Relaxed structures from a DFT study of SiHCl adsorbed on Si/Ti-terminated Ti5Si3(0001)

They can include metastable forms and reference structures, such as a clean host or a free molecule. Learned potentials proposed many of the starting structures, and made any amorphous part.

A slab (ClHSi37Ti54, net moment 0.4 μB), relaxed in rev-vdW-DF2 with the first 48 atoms held:
93
Lattice="12.894 0 0 -6.447 11.1665 0 0 0 25" pbc="T T F"
Si 6.447 0.807 6
Si 2.525 1.458 6
Si 10.369 1.458 6
Ti 0 1.858 6
Ti 4.838 2.793 6
Ti 8.056 2.793 6
Si 0 4.529 6
Si 3.922 5.18 6
Si 8.972 5.18 6
Ti 6.447 5.58 6
Ti -1.609 6.515 6
Ti 1.609 6.515 6
Si 6.447 8.251 6
Si -2.525 8.902 6
Si 2.525 8.902 6
Ti 0 9.303 6
Ti -4.838 10.237 6
Ti 4.838 10.237 6
Ti 4.298 0 7.276
Ti 8.596 0 7.276
Ti -2.149 3.722 7.276
Ti 2.149 3.722 7.276
Ti -4.298 7.444 7.276
Ti 4.298 7.444 7.276
Ti 1.609 0.929 8.552
Ti 11.285 0.929 8.552
Ti 6.447 1.864 8.552
Si 3.922 2.264 8.552
Si 8.972 2.264 8.552
Si 0 2.915 8.552
Ti 4.838 4.651 8.552
Ti 8.056 4.651 8.552
Ti 0 5.586 8.552
Si -2.525 5.987 8.552
Si 2.525 5.987 8.552
Si 6.447 6.637 8.552
Ti -1.609 8.373 8.552
Ti 1.609 8.373 8.552
Ti 6.447 9.308 8.552
Si -3.922 9.709 8.552
Si 3.922 9.709 8.552
Si 0 10.36 8.552
Ti 4.298 0 9.829
Ti 8.596 0 9.829
Ti -2.149 3.722 9.829
Ti 2.149 3.722 9.829
Ti -4.298 7.444 9.829
Ti 4.298 7.444 9.829
Ti 4.869 2.812 11.036
Ti 8.022 2.811 11.046
Ti 6.442 5.553 11.04
Si 2.569 1.483 11.124
Si 10.328 1.483 11.119
Ti 0.001 1.829 11.084
Si 0 4.504 11.078
Si 3.893 5.196 11.102
Si 8.998 5.196 11.1
Ti -1.581 6.531 11.08
Ti 1.583 6.533 11.083
Si 6.448 8.208 11.111
Si -2.548 8.912 11.081
Si 2.557 8.916 11.092
Ti 0.004 9.264 11.079
Ti -4.862 10.254 11.086
Ti 4.868 10.256 11.085
Si 6.446 0.773 11.153
Ti -2.117 3.744 12.532
Ti 2.115 3.751 12.531
Ti 4.29 7.433 12.546
Ti -4.275 7.451 12.536
Ti -2.147 11.119 12.532
Ti 2.146 11.143 12.54
Ti 1.604 0.92 13.481
Ti 11.278 0.928 13.484
Si 3.893 2.249 13.539
Ti 4.842 4.609 13.51
Ti 8.088 4.651 13.521
Ti 0.007 5.564 13.473
Ti -1.632 8.39 13.473
Ti 1.637 8.383 13.476
Ti 6.447 9.291 13.479
Ti 6.43 1.868 13.642
Si 8.984 2.269 13.585
Si 6.46 6.615 13.613
Si 0 2.868 13.697
Si -2.475 6.014 13.682
Si 2.493 6.005 13.693
Si -3.963 9.722 13.698
Si 3.959 9.72 13.681
Si 0.003 10.307 13.671
Si 6.597 4.038 15.338
H 5.083 4.459 15.513
Cl 6.333 1.935 16.125

A slab (ClHSi37Ti54, net moment 1.8 μB), relaxed in rev-vdW-DF2 with the first 48 atoms held:
93
Lattice="12.894 0 0 -6.447 11.1665 0 0 0 25" pbc="T T F"
Si 6.447 0.807 6
Si 2.525 1.458 6
Si 10.369 1.458 6
Ti 0 1.858 6
Ti 4.838 2.793 6
Ti 8.056 2.793 6
Si 0 4.529 6
Si 3.922 5.18 6
Si 8.972 5.18 6
Ti 6.447 5.58 6
Ti -1.609 6.515 6
Ti 1.609 6.515 6
Si 6.447 8.251 6
Si -2.525 8.902 6
Si 2.525 8.902 6
Ti 0 9.303 6
Ti -4.838 10.237 6
Ti 4.838 10.237 6
Ti 4.298 0 7.276
Ti 8.596 0 7.276
Ti -2.149 3.722 7.276
Ti 2.149 3.722 7.276
Ti -4.298 7.444 7.276
Ti 4.298 7.444 7.276
Ti 1.609 0.929 8.552
Ti 11.285 0.929 8.552
Ti 6.447 1.864 8.552
Si 3.922 2.264 8.552
Si 8.972 2.264 8.552
Si 0 2.915 8.552
Ti 4.838 4.651 8.552
Ti 8.056 4.651 8.552
Ti 0 5.586 8.552
Si -2.525 5.987 8.552
Si 2.525 5.987 8.552
Si 6.447 6.637 8.552
Ti -1.609 8.373 8.552
Ti 1.609 8.373 8.552
Ti 6.447 9.308 8.552
Si -3.922 9.709 8.552
Si 3.922 9.709 8.552
Si 0 10.36 8.552
Ti 4.298 0 9.829
Ti 8.596 0 9.829
Ti -2.149 3.722 9.829
Ti 2.149 3.722 9.829
Ti -4.298 7.444 9.829
Ti 4.298 7.444 9.829
Ti 0.001 9.281 11.039
Si 6.445 0.766 11.112
Si 2.547 1.464 11.076
Si 10.342 1.465 11.079
Ti -0.001 1.808 11.069
Ti 4.864 2.813 11.091
Ti 8.029 2.799 11.079
Si 3.872 5.205 11.118
Si 8.995 5.191 11.097
Ti 6.436 5.549 11.079
Ti -1.576 6.527 11.075
Ti 1.565 6.54 11.053
Si 6.445 8.217 11.086
Si -2.554 8.922 11.086
Si 2.551 8.918 11.097
Ti -4.868 10.246 11.082
Ti 4.864 10.247 11.081
Si 0.003 4.483 11.166
Ti 4.264 0.019 12.533
Ti 2.158 3.668 12.532
Ti 10.733 3.67 12.533
Ti 4.302 7.466 12.537
Ti 8.576 7.463 12.527
Ti 2.173 11.165 12.537
Ti 8.004 4.614 13.445
Ti 1.635 0.916 13.469
Ti 11.254 0.922 13.466
Ti 6.446 1.853 13.483
Ti 4.83 4.652 13.486
Ti 1.533 8.334 13.451
Ti -1.553 8.37 13.462
Ti 6.444 9.288 13.468
Si -0.001 2.838 13.643
Si -2.551 5.952 13.572
Si 2.52 5.974 13.565
Si -0.002 10.368 13.604
Si 3.965 2.282 13.712
Si 8.928 2.27 13.699
Ti 0.007 5.501 13.709
Si 6.445 6.599 13.682
Si -3.94 9.711 13.693
Si 3.94 9.715 13.688
Si -1.571 7.026 15.542
Cl 0.115 5.588 16.155
H -2.493 6.468 16.596
